Relaxed surfaces of BaAl2Ge2 (I4/mmm)

Miller indices refer to the conventional cell with roughly a = 4.3 Å, c = 12.7 Å. A slab's termination, or an adsorbate's site, needn't be the most stable one. Unless it was free, the lattice is the bulk crystal's, which may come from another functional.

A (001) slab (8 Al, 4 Ba and 8 Ge atoms), relaxed in r2SCAN:
20
Lattice="5.8626 0 0 0 5.8626 0 0 0 29.6425" pbc="T T F"
Ba 0 0 8.448
Ge 2.931 0 9.775
Ge 0 2.931 9.775
Al 1.491 1.491 11.343
Al 4.371 1.491 11.343
Al 1.491 4.371 11.343
Al 4.371 4.371 11.343
Ge 0 0 12.846
Ge 2.931 2.931 12.934
Ba 2.931 0 14.821
Ba 0 2.931 14.821
Ge 0 0 16.709
Ge 2.931 2.931 16.796
Al 1.44 1.44 18.3
Al 4.423 1.44 18.3
Al 1.44 4.423 18.3
Al 4.423 4.423 18.3
Ge 2.931 0 19.867
Ge 0 2.931 19.867
Ba 2.931 2.931 21.194

A (001) slab (4 Al, 2 Ba and 4 Ge atoms), relaxed in r2SCAN with the first 5 atoms held:
10
Lattice="4.1455 0 0 0 4.1455 0 0 0 27.7255" pbc="T T F"
Ge 2.073 2.073 10.987
Ba 0 0 12.904
Ge 2.073 2.073 14.821
Al 2.073 0 16.365
Al 0 2.073 16.365
Ge 0 0 7.819
Al 2.073 0 9.39
Al 0 2.073 9.39
Ge 0 0 17.926
Ba 2.073 2.073 19.3

A (105) slab (24 Al, 12 Ba and 24 Ge atoms), relaxed in r2SCAN:
60
Lattice="8.291 0 0 -2.0728 12.4624 0 0 0 29.6138" pbc="T T F"
Ba -0.001 0.571 8.172
Ge 2.111 2.954 8.317
Ge 6.182 2.958 8.318
Al 2.073 5.435 8.697
Al 6.219 5.44 8.705
Ge 0.004 6.495 9.548
Ge 4.143 6.454 9.584
Al 0.001 3.82 9.665
Al 4.145 3.777 9.675
Ba 2.077 9.083 10.372
Ba 6.213 9.021 10.458
Ge -0.015 11.776 10.506
Ge 4.161 11.778 10.507
Al 2.092 1.964 10.716
Al 6.199 1.966 10.716
Al 4.145 0.179 11.772
Al 0 0.184 11.87
Ge 0 2.748 12.061
Ge 4.145 2.745 12.075
Ba 2.074 5.544 12.552
Ba 6.215 5.516 12.576
Ge 0.002 8.299 12.955
Ge 4.144 8.299 12.96
Al -0.017 10.928 12.999
Al 4.161 10.927 13
Al 2.075 9.214 14.21
Al 6.217 9.209 14.221
Ge 2.073 11.79 14.239
Ge 6.217 11.785 14.317
Ba 2.071 2.13 14.803
Ba 6.22 2.111 14.811
Ge 0.001 4.918 15.296
Ge 4.146 4.913 15.374
Al 0.002 7.493 15.393
Al 4.144 7.488 15.404
Al 2.057 5.776 16.613
Al 6.235 5.775 16.614
Ge 2.075 8.404 16.654
Ge 6.216 8.403 16.659
Ba 0.003 11.186 17.038
Ba 4.145 11.159 17.061
Ge 4.147 1.495 17.538
Ge 0 1.492 17.553
Al 0 4.056 17.744
Al 4.146 4.061 17.842
Al 2.092 2.274 18.898
Al 6.199 2.276 18.897
Ge 2.057 4.925 19.107
Ge 6.233 4.926 19.108
Ba 4.141 7.619 19.242
Ba 0.005 7.682 19.156
Al -0.001 0.421 19.949
Al 4.146 0.464 19.939
Ge 2.076 10.249 20.03
Ge 6.215 10.207 20.066
Al -0.001 11.263 20.909
Al 4.146 11.267 20.917
Ge 2.109 1.282 21.296
Ge 6.18 1.287 21.297
Ba 0.001 3.669 21.442
